Relaxed structures: Pm-3m NiAl(110) on C2/c GdNbO4(110)

8 cells of NiAl(110) on 3 of GdNbO4(110), with [1-13] along [1-1-2]; the film is strained by +3.0% and −1.8% in the plane and −1.0% along its normal. The learned potential PET-MAD placed the film on the substrate, for up to three pairs of terminations. DFT then relaxed up to 6 Å on each side of the interface, with the rest of the substrate held and the rest of the film rigid, and the same atoms of each slab alone.

The strained slab of Pm-3m NiAl(110) alone (48 Al and 48 Ni atoms), relaxed in r2SCAN+rVV10:
96
Lattice="-7.4436 6.1138 0 -7.8414 -6.1138 0 0 0 24" pbc="T T F"
Al -7.615 -4.022 6.92
Al -10.456 -3.258 6.92
Al -3.694 -0.965 6.92
Al -6.536 -0.201 6.92
Al -9.377 0.563 6.92
Al -12.218 1.327 6.92
Al -5.456 3.62 6.92
Al -8.297 4.384 6.92
Ni -5.654 -2.493 7.118
Ni -8.496 -1.729 7.118
Ni -11.337 -0.965 7.118
Ni -14.179 -0.201 7.118
Ni -1.733 0.563 7.118
Ni -4.575 1.328 7.118
Ni -7.417 2.092 7.118
Ni -10.258 2.856 7.118
Ni -6.195 -4.405 9.022
Ni -9.036 -3.641 9.022
Al -4.234 -2.877 8.999
Al -7.075 -2.112 8.998
Al -9.917 -1.348 8.998
Ni -2.274 -1.348 9.022
Al -12.758 -0.584 8.998
Ni -5.115 -0.584 9.021
Ni -7.956 0.18 9.022
Al -0.314 0.18 8.999
Ni -10.798 0.944 9.021
Al -3.154 0.945 8.998
Al -5.996 1.709 8.998
Al -8.837 2.473 8.999
Ni -4.035 3.237 9.022
Ni -6.877 4.001 9.022
Al -7.615 -4.023 11.002
Al -10.456 -3.259 11.001
Ni -5.655 -2.495 10.993
Ni -8.495 -1.731 10.992
Ni -11.337 -0.966 10.993
Al -3.695 -0.966 11.002
Ni -14.178 -0.202 10.993
Al -6.535 -0.202 11.001
Al -9.377 0.562 11.001
Ni -1.734 0.562 10.993
Al -12.218 1.326 11.001
Ni -4.575 1.326 10.992
Ni -7.416 2.09 10.993
Ni -10.257 2.855 10.993
Al -5.456 3.619 11.001
Al -8.297 4.383 11.002
Ni -6.194 -4.406 12.999
Ni -9.035 -3.642 12.999
Al -4.234 -2.877 12.992
Al -7.075 -2.113 12.992
Al -9.916 -1.349 12.992
Ni -2.273 -1.349 12.999
Al -12.757 -0.585 12.992
Ni -5.115 -0.585 12.999
Ni -7.956 0.179 12.999
Al -0.314 0.179 12.992
Ni -10.797 0.944 12.999
Al -3.155 0.944 12.992
Al -5.996 1.708 12.992
Al -8.837 2.472 12.992
Ni -4.035 3.236 12.999
Ni -6.876 4 12.999
Ni -5.656 -2.495 14.945
Ni -8.497 -1.731 14.945
Ni -11.338 -0.967 14.945
Ni -14.179 -0.203 14.945
Ni -1.735 0.562 14.945
Ni -4.576 1.326 14.945
Ni -7.417 2.09 14.945
Ni -10.258 2.854 14.945
Al -7.616 -4.023 15.001
Al -10.457 -3.259 15.001
Al -3.695 -0.966 15.001
Al -6.536 -0.202 15.001
Al -9.377 0.562 15.001
Al -12.218 1.326 15.001
Al -5.457 3.619 15.001
Al -8.298 4.383 15.001
Ni -6.194 -4.403 16.892
Ni -9.035 -3.639 16.892
Ni -2.273 -1.346 16.892
Ni -5.114 -0.582 16.892
Ni -7.955 0.182 16.892
Ni -10.796 0.947 16.892
Ni -4.035 3.239 16.892
Ni -6.876 4.003 16.892
Al -4.234 -2.874 17.045
Al -7.075 -2.11 17.045
Al -9.916 -1.346 17.045
Al -12.757 -0.581 17.045
Al -0.313 0.183 17.045
Al -3.154 0.947 17.045
Al -5.995 1.711 17.045
Al -8.837 2.476 17.045
